Relaxed structures: Ti2Mo2Rh

Films of Ti2Mo2Rh with (110) faces were cut to different thicknesses. Each has the bulk's composition, and bare surfaces. Indices refer to the conventional cell of the ordered crystal (I4/mmm). The in-plane lattice was held at the bulk's, and all atoms relaxed.

Ti2Mo2Rh (I4/mmm), relaxed in PBEsol:
{"group": "I4/mmm", "cell": {"a": 3.097, "c": 15.588}, "sites": [["Mo", "4e", 0, 0, 0.2019], ["Rh", "2a", 0, 0, 0], ["Ti", "4e", 0, 0, 0.4011]]}

The (110) surface of Ti2Mo2Rh (I4/mmm), 4.4 Å film, relaxed in r2SCAN:
10
Lattice="4.4078 0 0 -2.2039 7.8604 0 0 0 15.1899" pbc="T T F"
Ti 0 1.533 6.533
Ti 2.204 6.327 6.533
Mo 2.204 3.233 6.58
Mo 0 4.627 6.58
Rh 2.204 0 6.656
Rh 0 0 8.533
Mo 0 3.233 8.609
Mo 2.204 4.627 8.609
Ti 2.204 1.533 8.657
Ti 0 6.327 8.657

The (110) surface of Ti2Mo2Rh (I4/mmm), 4.4 Å film, relaxed in PBEsol:
10
Lattice="4.38 0 0 -2.19 7.794 0 0 0 15.1899" pbc="T T F"
Ti 0 1.531 6.535
Ti 2.19 6.263 6.535
Mo 2.19 3.196 6.587
Mo 0 4.598 6.587
Rh 2.19 0 6.663
Rh 0 0 8.527
Mo 0 3.196 8.603
Mo 2.19 4.598 8.603
Ti 2.19 1.531 8.655
Ti 0 6.263 8.655

The (110) surface of Ti2Mo2Rh (I4/mmm), 6.6 Å film, relaxed in r2SCAN:
15
Lattice="4.4078 0 0 -2.2039 7.8604 0 0 0 17.3797" pbc="T T F"
Ti 0 1.52 6.492
Ti 2.204 6.341 6.492
Mo 2.204 3.245 6.552
Mo 0 4.616 6.552
Rh 2.204 0 6.665
Rh 0 0 8.69
Ti 2.204 1.537 8.69
Mo 0 3.164 8.69
Mo 2.204 4.696 8.69
Ti 0 6.323 8.69
Rh 2.204 0 10.715
Mo 2.204 3.245 10.828
Mo 0 4.616 10.828
Ti 0 1.52 10.888
Ti 2.204 6.341 10.888

The (110) surface of Ti2Mo2Rh (I4/mmm), 6.6 Å film, relaxed in PBEsol:
15
Lattice="4.38 0 0 -2.19 7.794 0 0 0 17.3797" pbc="T T F"
Ti 0 1.518 6.501
Ti 2.19 6.276 6.501
Mo 2.19 3.209 6.567
Mo 0 4.585 6.567
Rh 2.19 0 6.675
Rh 0 0 8.69
Ti 2.19 1.527 8.69
Mo 0 3.131 8.69
Mo 2.19 4.663 8.69
Ti 0 6.267 8.69
Rh 2.19 0 10.705
Mo 2.19 3.209 10.812
Mo 0 4.585 10.812
Ti 0 1.518 10.878
Ti 2.19 6.276 10.878

The (110) surface of Ti2Mo2Rh (I4/mmm), 8.8 Å film, relaxed in r2SCAN:
20
Lattice="4.4078 0 0 -2.2039 7.8604 0 0 0 19.5696" pbc="T T F"
Ti 0 1.52 6.496
Mo 2.204 3.241 6.539
Mo 0 4.619 6.539
Ti 2.204 6.34 6.496
Rh 2.204 0 6.69
Rh 0 0 8.715
Ti 2.204 1.55 8.669
Mo 0 3.171 8.664
Mo 2.204 4.69 8.664
Ti 0 6.31 8.669
Rh 2.204 0 10.854
Ti 0 1.55 10.901
Mo 2.204 3.171 10.905
Mo 0 4.69 10.905
Ti 2.204 6.31 10.901
Rh 0 0 12.879
Mo 0 3.241 13.03
Mo 2.204 4.619 13.03
Ti 2.204 1.52 13.073
Ti 0 6.34 13.073

The (110) surface of Ti2Mo2Rh (I4/mmm), 8.8 Å film, relaxed in PBEsol:
20
Lattice="4.38 0 0 -2.19 7.794 0 0 0 19.5696" pbc="T T F"
Ti 0 1.519 6.514
Ti 2.19 6.275 6.514
Mo 2.19 3.205 6.565
Mo 0 4.589 6.565
Rh 2.19 0 6.703
Rh 0 0 8.718
Ti 2.19 1.538 8.676
Mo 0 3.14 8.676
Mo 2.19 4.654 8.676
Ti 0 6.256 8.676
Rh 2.19 0 10.852
Ti 0 1.538 10.894
Mo 2.19 3.14 10.893
Mo 0 4.654 10.893
Ti 2.19 6.256 10.894
Rh 0 0 12.866
Mo 0 3.205 13.004
Mo 2.19 4.589 13.004
Ti 2.19 1.519 13.056
Ti 0 6.275 13.056
